Relaxed structures from a DFT study of the reaction Cl* + H* → HCl(g) (recombinative desorption) at the two atoms of one dimer (Si-Cl and C-H) on otherwise H-covered Si(001)-2×1

They can include metastable forms and reference structures, such as a clean host or a free molecule. Learned potentials proposed many of the starting structures, and made any amorphous part.

A slab (CClH47Si111), relaxed in r2SCAN+rVV10 with the first 64 atoms held:
160
Lattice="15.3748 0 0 0 15.3748 0 0 0 25" pbc="T T F"
H 1.922 0.789 6
H 5.766 0.789 6
H 9.609 0.789 6
H 13.453 0.789 6
H 1.922 3.055 6
H 5.766 3.055 6
H 9.609 3.055 6
H 13.453 3.055 6
H 1.922 4.633 6
H 5.766 4.633 6
H 9.609 4.633 6
H 13.453 4.633 6
H 1.922 6.899 6
H 5.766 6.899 6
H 9.609 6.899 6
H 13.453 6.899 6
H 1.922 8.476 6
H 5.766 8.476 6
H 9.609 8.476 6
H 13.453 8.476 6
H 1.922 10.742 6
H 5.766 10.742 6
H 9.609 10.742 6
H 13.453 10.742 6
H 1.922 12.32 6
H 5.766 12.32 6
H 9.609 12.32 6
H 13.453 12.32 6
H 1.922 14.586 6
H 5.766 14.586 6
H 9.609 14.586 6
H 13.453 14.586 6
Si 1.922 1.922 6.968
Si 5.766 1.922 6.968
Si 9.609 1.922 6.968
Si 13.453 1.922 6.968
Si 1.922 5.766 6.968
Si 5.766 5.766 6.968
Si 9.609 5.766 6.968
Si 13.453 5.766 6.968
Si 1.922 9.609 6.968
Si 5.766 9.609 6.968
Si 9.609 9.609 6.968
Si 13.453 9.609 6.968
Si 1.922 13.453 6.968
Si 5.766 13.453 6.968
Si 9.609 13.453 6.968
Si 13.453 13.453 6.968
Si 0 1.922 8.327
Si 3.844 1.922 8.327
Si 7.687 1.922 8.327
Si 11.531 1.922 8.327
Si 0 5.766 8.327
Si 3.844 5.766 8.327
Si 7.687 5.766 8.327
Si 11.531 5.766 8.327
Si 0 9.609 8.327
Si 3.844 9.609 8.327
Si 7.687 9.609 8.327
Si 11.531 9.609 8.327
Si 0 13.453 8.327
Si 3.844 13.453 8.327
Si 7.687 13.453 8.327
Si 11.531 13.453 8.327
Si 3.881 0 9.688
Si 7.664 0 9.694
Si 11.565 0 9.688
Si 15.34 0 9.688
Si 3.88 3.847 9.691
Si 7.65 3.842 9.682
Si 11.575 3.841 9.678
Si 15.332 3.851 9.696
Si 3.871 7.687 9.683
Si 7.634 7.687 9.663
Si 11.568 7.687 9.673
Si 15.35 7.687 9.674
Si 3.88 11.528 9.691
Si 7.65 11.533 9.682
Si 11.575 11.533 9.678
Si 15.332 11.524 9.696
Si 9.617 3.817 10.93
Si 9.59 7.687 10.905
Si 9.617 11.558 10.93
Si 1.924 0 10.959
Si 9.62 0 10.979
Si 1.92 3.847 10.961
Si 1.92 7.687 10.961
Si 1.92 11.528 10.961
Si 5.773 0 11.135
Si 13.449 0 11.135
Si 5.773 3.852 11.141
Si 5.76 7.687 11.12
Si 13.466 7.687 11.104
Si 5.773 11.522 11.142
Si 13.437 3.867 11.154
Si 13.437 11.508 11.154
Si 9.601 5.754 12.193
Si 9.601 9.62 12.193
Si 1.924 1.923 12.275
Si 9.621 1.929 12.29
Si 1.917 5.768 12.28
Si 1.917 9.607 12.28
Si 9.621 13.446 12.29
Si 1.924 13.452 12.275
Si 5.774 1.926 12.539
Si 13.45 1.931 12.534
Si 5.778 5.788 12.542
Si 5.778 9.586 12.542
Si 5.774 13.449 12.539
Si 13.449 13.444 12.534
Si 13.414 5.816 12.554
Si 13.414 9.559 12.554
Si 7.847 5.777 13.743
Si 11.326 6.001 13.741
Si 11.326 9.374 13.742
Si 7.847 9.598 13.743
Si 0.11 1.924 13.767
Si 3.736 1.924 13.771
Si 7.808 1.935 13.784
Si 11.43 1.984 13.791
Si 0.096 5.776 13.771
Si 3.735 5.771 13.773
Si 0.096 9.599 13.771
Si 3.736 9.603 13.773
Si 7.808 13.44 13.784
Si 11.43 13.391 13.791
Si 0.11 13.451 13.767
Si 3.736 13.451 13.771
C 10.773 7.687 14.577
Si 8.811 7.687 14.778
Si 0.717 0 14.986
Si 3.125 0 14.988
Si 8.419 0 14.991
Si 10.83 0 14.991
Si 0.712 3.849 14.984
Si 3.122 3.847 14.988
Si 8.425 3.873 14.988
Si 10.826 3.99 14.973
Si 0.723 7.687 14.997
Si 3.128 7.687 15
Si 10.826 11.385 14.973
Si 0.712 11.525 14.984
Si 3.122 11.528 14.988
Si 8.425 11.502 14.988
H 11.143 7.687 15.612
H 0.181 0 16.379
H 3.659 0.001 16.383
H 7.892 0 16.388
H 11.348 0 16.391
H 0.18 3.844 16.379
H 3.652 3.847 16.383
H 7.878 3.904 16.376
H 11.356 3.972 16.369
H 0.183 7.687 16.39
H 3.667 7.688 16.391
H 11.357 11.403 16.369
H 0.18 11.53 16.379
H 3.653 11.528 16.383
H 7.878 11.47 16.376
Cl 8.475 7.687 16.837

A slab (CH46Si111), relaxed in r2SCAN+rVV10 with the first 64 atoms held:
158
Lattice="15.3748 0 0 0 15.3748 0 0 0 25" pbc="T T F"
H 1.922 0.789 6
H 5.766 0.789 6
H 9.609 0.789 6
H 13.453 0.789 6
H 1.922 3.055 6
H 5.766 3.055 6
H 9.609 3.055 6
H 13.453 3.055 6
H 1.922 4.633 6
H 5.766 4.633 6
H 9.609 4.633 6
H 13.453 4.633 6
H 1.922 6.899 6
H 5.766 6.899 6
H 9.609 6.899 6
H 13.453 6.899 6
H 1.922 8.476 6
H 5.766 8.476 6
H 9.609 8.476 6
H 13.453 8.476 6
H 1.922 10.742 6
H 5.766 10.742 6
H 9.609 10.742 6
H 13.453 10.742 6
H 1.922 12.32 6
H 5.766 12.32 6
H 9.609 12.32 6
H 13.453 12.32 6
H 1.922 14.586 6
H 5.766 14.586 6
H 9.609 14.586 6
H 13.453 14.586 6
Si 1.922 1.922 6.968
Si 5.766 1.922 6.968
Si 9.609 1.922 6.968
Si 13.453 1.922 6.968
Si 1.922 5.766 6.968
Si 5.766 5.766 6.968
Si 9.609 5.766 6.968
Si 13.453 5.766 6.968
Si 1.922 9.609 6.968
Si 5.766 9.609 6.968
Si 9.609 9.609 6.968
Si 13.453 9.609 6.968
Si 1.922 13.453 6.968
Si 5.766 13.453 6.968
Si 9.609 13.453 6.968
Si 13.453 13.453 6.968
Si 0 1.922 8.327
Si 3.844 1.922 8.327
Si 7.687 1.922 8.327
Si 11.531 1.922 8.327
Si 0 5.766 8.327
Si 3.844 5.766 8.327
Si 7.687 5.766 8.327
Si 11.531 5.766 8.327
Si 0 9.609 8.327
Si 3.844 9.609 8.327
Si 7.687 9.609 8.327
Si 11.531 9.609 8.327
Si 0 13.453 8.327
Si 3.844 13.453 8.327
Si 7.687 13.453 8.327
Si 11.531 13.453 8.327
Si 3.882 0 9.688
Si 7.665 0 9.694
Si 11.566 0 9.687
Si 15.342 0 9.687
Si 3.875 3.846 9.69
Si 7.642 3.839 9.674
Si 11.575 3.84 9.675
Si 15.328 3.851 9.697
Si 3.877 7.687 9.686
Si 7.653 7.687 9.673
Si 11.565 7.687 9.679
Si 15.348 7.687 9.677
Si 3.875 11.529 9.69
Si 7.642 11.536 9.674
Si 11.575 11.535 9.675
Si 15.328 11.524 9.697
Si 9.608 3.794 10.912
Si 9.602 7.687 10.939
Si 9.608 11.581 10.912
Si 1.924 0 10.959
Si 9.622 0 10.978
Si 1.917 3.847 10.961
Si 1.922 7.687 10.96
Si 1.917 11.528 10.961
Si 5.774 0 11.135
Si 13.451 0 11.132
Si 5.769 3.846 11.137
Si 5.773 7.687 11.124
Si 13.463 7.687 11.111
Si 5.769 11.528 11.137
Si 13.434 3.868 11.157
Si 13.434 11.506 11.157
Si 9.623 5.717 12.193
Si 9.623 9.658 12.193
Si 1.924 1.923 12.275
Si 9.624 1.924 12.286
Si 1.916 5.768 12.279
Si 1.916 9.607 12.279
Si 1.924 13.452 12.275
Si 9.624 13.451 12.286
Si 5.775 1.925 12.541
Si 13.451 1.929 12.532
Si 5.773 5.779 12.54
Si 5.773 9.595 12.539
Si 5.775 13.45 12.541
Si 13.451 13.445 12.532
Si 13.411 5.814 12.563
Si 13.411 9.561 12.563
Si 7.839 5.713 13.744
Si 7.839 9.661 13.743
Si 0.11 1.924 13.767
Si 3.736 1.923 13.771
Si 7.814 1.924 13.781
Si 11.432 1.979 13.788
Si 0.097 5.776 13.771
Si 3.733 5.768 13.773
Si 11.332 5.999 13.771
Si 11.332 9.376 13.771
Si 0.097 9.599 13.771
Si 3.733 9.607 13.773
Si 11.432 13.396 13.788
Si 0.11 13.451 13.767
Si 3.736 13.452 13.771
Si 7.814 13.45 13.781
C 10.678 7.687 14.321
Si 8.888 7.687 14.419
Si 0.716 0 14.986
Si 3.125 0 14.989
Si 8.427 0 14.992
Si 10.835 0 14.985
Si 0.711 3.849 14.985
Si 3.121 3.845 14.989
Si 8.451 3.835 15.008
Si 10.848 3.971 14.989
Si 0.723 7.687 14.998
Si 3.128 7.687 14.996
Si 10.848 11.404 14.989
Si 0.711 11.525 14.985
Si 3.121 11.53 14.989
Si 8.451 11.54 15.007
H 0.181 0 16.38
H 3.658 0 16.384
H 7.894 0 16.387
H 11.357 0 16.384
H 0.18 3.843 16.38
H 3.653 3.847 16.384
H 7.888 3.874 16.389
H 11.365 3.926 16.39
H 0.19 7.687 16.393
H 3.671 7.688 16.387
H 11.365 11.449 16.39
H 0.18 11.531 16.38
H 3.653 11.529 16.384
H 7.888 11.499 16.389
